Tetragonal Ti2PdAg from first principles

Ti2PdAg was derived from Sc2PdAg (P4/mmm; itself a constructed crystal) by replacing Sc by Ti.

Our DFT code relaxed the cell in r2SCAN, with our DFT code's soft PAW datasets, plane waves to 500 eV, Gaussian smearing of 0.1 eV. That geometry also served for RPA@r2SCAN (VASP). A copy was also relaxed with the hybrid HSE06 (our DFT code) and PBEsol (our DFT code).

Computing times, on virtual CPUs of a shared Intel Xeon server
Method | k-points | One run
r2SCAN (our DFT code) | 12×12×6 | 71 s on 1 CPU
PBEsol (our DFT code) | 12×12×6 | 47 s on 1 CPU
r2SCAN+SOC (our DFT code) | 12×12×6 | 2.3 min on 1 CPU
HSE06 (our DFT code) | 10×10×5 | 61 s on 4 CPUs
RPA@r2SCAN (VASP) | n/a | not given
One run is the wall time to compute the 4-atom cell from scratch, at fixed geometry with those k-points, plus any analysis of its bands, orbitals and charges, which differs between methods. The RPA's time for a cell covers about twenty starts of its program, on the primitive cell and several k-meshes, which count as one run.

The cell's proportions changed by 46% as it relaxed. The RPA's numerical error is about 5 meV per atom in a crystal with a clear gap and 15 in one without, or at times three times that, so it doesn't resolve smaller differences. HSE06 tends to make a metal's bands too wide and its moments too large, so a GGA is often nearer to measurement. The density of states is a broadened average over interpolated bands, and can be 20% or more from the value at the Fermi level itself.

data_Ti2PdAg
_symmetry_space_group_name_H-M 'P4/mmm'
_symmetry_Int_Tables_number 123
_cell_length_a 2.8
_cell_length_b 2.8
_cell_length_c 8.184
_cell_angle_alpha 90
_cell_angle_beta 90
_cell_angle_gamma 90
loop_
_atom_site_label
_atom_site_fract_x
_atom_site_fract_y
_atom_site_fract_z
Ti1 0 0 0.2352
Pd1 0.5 0.5 0
Ag1 0.5 0.5 0.5

Property | Method and value
Formation energy (eV/atom) | r2SCAN gives −0.201, HSE06 gives −0.168, PBEsol gives −0.257, RPA@r2SCAN gives −0.195
Volume per atom (Å³) | r2SCAN gives 16.04, HSE06 gives 16.06, PBEsol gives 15.62
Bulk modulus (GPa) | PBEsol gives 148
Density of states at E_F (states/eV per atom) | r2SCAN gives 1.19, HSE06 gives 0.96, PBEsol gives 1.17
Shear modulus (GPa) | PBEsol gives 54
Debye temperature from elasticity (K) | PBEsol gives 341

It has no band gap in r2SCAN, and the states at the Fermi level are mainly Ti d. It has none in HSE06 either.

At 0 K, r2SCAN finds no imaginary vibration at the zone centre.